Relaxed surfaces of La5Y3O12 (Pm)

Miller indices refer to the conventional cell with roughly a = 14.4 Å, b = 7.4 Å, c = 9.0 Å, beta = 100.3°. A slab's termination, or an adsorbate's site, needn't be the most stable one. Unless it was free, the lattice is the bulk crystal's, which may come from another functional.

A (20-1) slab (30 La, 72 O and 18 Y atoms), relaxed in r2SCAN with the first 48 atoms held:
120
Lattice="7.2678 0 0 0 20.8819 0 0 0 26.8177" pbc="T T F"
O 1.814 4.754 11.518
O 5.454 4.754 11.518
O 0 15.186 11.496
O 3.634 15.186 11.498
La 0 6.244 11.649
La 3.634 6.179 11.679
La 1.818 16.639 11.688
La 5.45 16.639 11.688
La 1.802 2.35 11.825
La 5.466 2.35 11.825
Y 1.802 9.488 11.76
Y 5.466 9.488 11.76
La 0 12.785 11.785
La 3.634 12.793 11.788
Y 0 19.934 11.843
Y 3.634 19.938 11.809
O 3.634 1.093 12.698
O 3.634 8.505 12.685
O 0 8.555 12.74
O 1.821 11.509 12.671
O 5.447 11.509 12.671
O 0 1.064 12.757
O 1.829 18.982 12.752
O 5.439 18.982 12.752
O 0 5.823 14.07
O 3.634 5.77 14.061
O 0 13.281 14.148
O 1.814 16.259 14.093
O 5.453 16.259 14.093
O 1.733 2.783 14.194
O 5.535 2.783 14.194
O 3.634 13.287 14.155
Y 0 1.548 15
La 3.634 1.565 15.047
Y 1.796 4.847 15
Y 5.471 4.847 15
La 1.817 12 15.031
La 5.451 12 15.031
Y 0 15.308 15.038
Y 3.634 15.324 15.035
La 3.634 8.142 15.118
La 0 8.153 15.133
La 1.808 18.616 15.149
La 5.46 18.616 15.149
O 1.827 9.601 15.318
O 5.441 9.601 15.318
O 0 20.124 15.25
O 3.634 20.051 15.352
O 1.812 2.089 8.01
O 5.456 2.089 8.01
O 1.731 9.272 8.046
O 5.537 9.272 8.046
O 0 12.474 7.975
O 3.634 12.451 7.958
O 0 19.804 8.018
O 3.634 19.814 8.033
Y 0 1.047 8.718
Y 3.634 1.068 8.714
Y 1.812 11.428 8.665
Y 5.456 11.428 8.665
La 3.634 8.204 8.774
La 1.816 18.67 8.816
La 5.451 18.67 8.816
O 3.634 5.709 8.908
O 0 5.822 8.881
Y 0 8.272 8.938
La 3.634 14.64 8.935
La 0 14.65 8.942
O 1.822 16.131 8.857
O 5.446 16.131 8.857
La 1.8 4.264 8.975
La 5.468 4.264 8.975
O 0 2.816 10.142
O 3.634 2.82 10.142
O 1.817 13.205 10.1
O 5.451 13.205 10.1
O 0 10.323 10.305
O 3.634 10.363 10.273
O 1.805 20.845 10.348
O 5.463 20.845 10.348
O 1.753 7.661 10.497
O 5.515 7.661 10.497
O 0 18.097 10.546
O 3.634 18.099 10.537
O 1.822 6.696 16.269
O 5.446 6.696 16.269
O 0 17.17 16.29
O 3.634 17.157 16.302
O 3.634 3.95 16.467
O 0 3.98 16.513
O 1.81 14.423 16.514
O 5.458 14.423 16.514
O 1.702 1.142 16.621
O 5.566 1.142 16.621
O 0 11.56 16.704
O 3.634 11.565 16.709
La 3.634 20.544 17.846
La 0 20.629 17.827
La 1.819 10.127 17.87
La 5.449 10.127 17.87
O 1.82 19.103 17.943
O 5.447 19.103 17.943
La 0 6.132 18.011
La 3.634 6.133 18
O 0 8.65 17.956
O 3.634 8.647 17.965
La 1.817 16.588 18.03
La 5.451 16.588 18.03
Y 1.795 2.893 18.067
Y 5.473 2.893 18.067
Y 0 13.329 18.133
Y 3.634 13.328 18.137
O 3.634 1.835 18.719
O 0 1.879 18.842
O 1.82 5.002 18.801
O 5.448 5.002 18.801
O 1.817 12.299 18.839
O 5.451 12.299 18.839
O 0 15.454 18.827
O 3.634 15.455 18.828

A (11-1) slab (30 La, 72 O and 18 Y atoms), relaxed in r2SCAN with the first 46 atoms held:
120
Lattice="11.5933 0 0 4.7236 14.9208 0 0 0 26.7882" pbc="T T F"
O 3.618 2.495 11.36
Y 1.139 3.015 11.559
O 1.801 5.128 11.554
La 7.836 14.703 11.662
O 5.649 6.96 11.848
O 0.816 0.836 11.865
O 3.705 9.66 11.944
La 4.419 12.113 11.892
La 9.795 0.717 12.12
O 10.55 3.187 12.106
O 13.457 12.021 12.066
O 8.617 5.916 12.194
La 11.162 13.058 12.43
O 12.456 7.747 12.5
Y 13.116 9.864 12.466
O 10.646 10.384 12.705
Y 8.136 10.879 12.926
La 10.121 7.621 12.997
O 8.825 12.983 13.029
O 7.839 8.695 13.216
O 12.675 14.756 13.242
O 6.023 2.562 13.315
La 6.762 5.026 13.296
La 5.22 8.566 13.493
O 5.96 11.018 13.462
O 4.15 4.899 13.568
O 15.644 13.718 13.57
La 13.452 5.972 13.791
O 3.21 0.599 13.918
Y 3.851 2.714 13.895
O 1.352 3.213 14.083
Y 10.444 3.726 14.291
O 11.117 5.84 14.294
La 0.854 0.498 14.376
O 10.136 1.557 14.607
O 3.358 7.685 14.601
O 13.019 10.452 14.662
La 13.788 12.868 14.665
O 8.269 3.909 14.848
La 7.506 1.442 14.872
O 6.338 6.639 14.931
O 11.051 12.783 14.957
Y 8.868 13.821 15.144
O 10.183 8.466 15.232
Y 10.819 10.591 15.226
O 8.353 11.048 15.446
O 10.767 1.038 7.929
La 11.166 3.295 7.882
O 8.905 3.119 8.254
La 6.509 4.138 8.42
O 12.432 13.889 8.364
O 9.155 11.615 8.602
O 4.238 4.278 8.739
Y 8.725 0.843 8.759
O 5.78 1.786 8.915
La 10.141 13.786 8.856
O 3.087 0.058 9.102
Y 3.571 2.253 9.151
O 7.677 5.912 9.169
La 6.97 11.238 9.212
O 1.272 2.379 9.341
La 0.637 0.016 9.374
O 11.142 4.861 9.427
O 5.922 9.201 9.438
O 3.829 11.437 9.559
Y 13.4 12.3 9.744
O 2.97 7.189 9.786
Y 3.75 9.234 9.843
O 12.791 9.855 10.132
La 12.34 6.922 10.239
Y 10.379 10.255 10.203
O 14.693 14.303 10.184
O 11.233 12.292 10.273
La 9.09 4.352 10.537
O 10.158 8.062 10.506
La 7.523 7.749 10.589
O 8.31 1.791 10.708
O 6.308 12.973 10.701
O 6.415 4.076 10.805
O 8.213 10.296 10.832
La 4.114 5.4 10.896
O 10.112 14.734 11.085
Y 6.177 1.925 11.198
Y 5.819 11.665 15.574
O 6.695 13.737 15.675
La 7.867 8.209 15.883
O 5.58 0.576 15.985
O 3.78 3.331 15.966
O 5.568 9.513 15.977
O 15.272 11.796 16.077
La 4.437 5.863 16.202
La 14.477 9.251 16.246
O 1.82 5.525 16.279
O 0.79 1.274 16.522
La 11.223 6.656 16.547
Y 1.624 3.335 16.565
O 13.569 14.151 16.613
O 10.792 3.755 16.657
Y 8.137 4.405 16.92
O 8.991 6.405 16.994
La 10.143 1.338 17.182
O 7.927 2.182 17.234
O 6.009 4.448 17.371
O 12.433 8.72 17.351
La 11.321 13.548 17.382
La 5.043 2.342 17.546
O 10.704 11.186 17.452
O 4.281 7.695 17.618
Y 8.411 11.321 17.616
O 8.905 13.52 17.553
O 6.218 11.797 17.865
La 6.63 14.673 17.907
O 7.742 9.299 18.05
Y 14.848 12.694 18.044
O 2.875 1.937 18.181
La 5.475 9.45 18.363
O 14.67 10.453 18.536
O 15.942 14.512 18.485
La 12.394 10.276 18.909
O 12.792 12.52 18.862
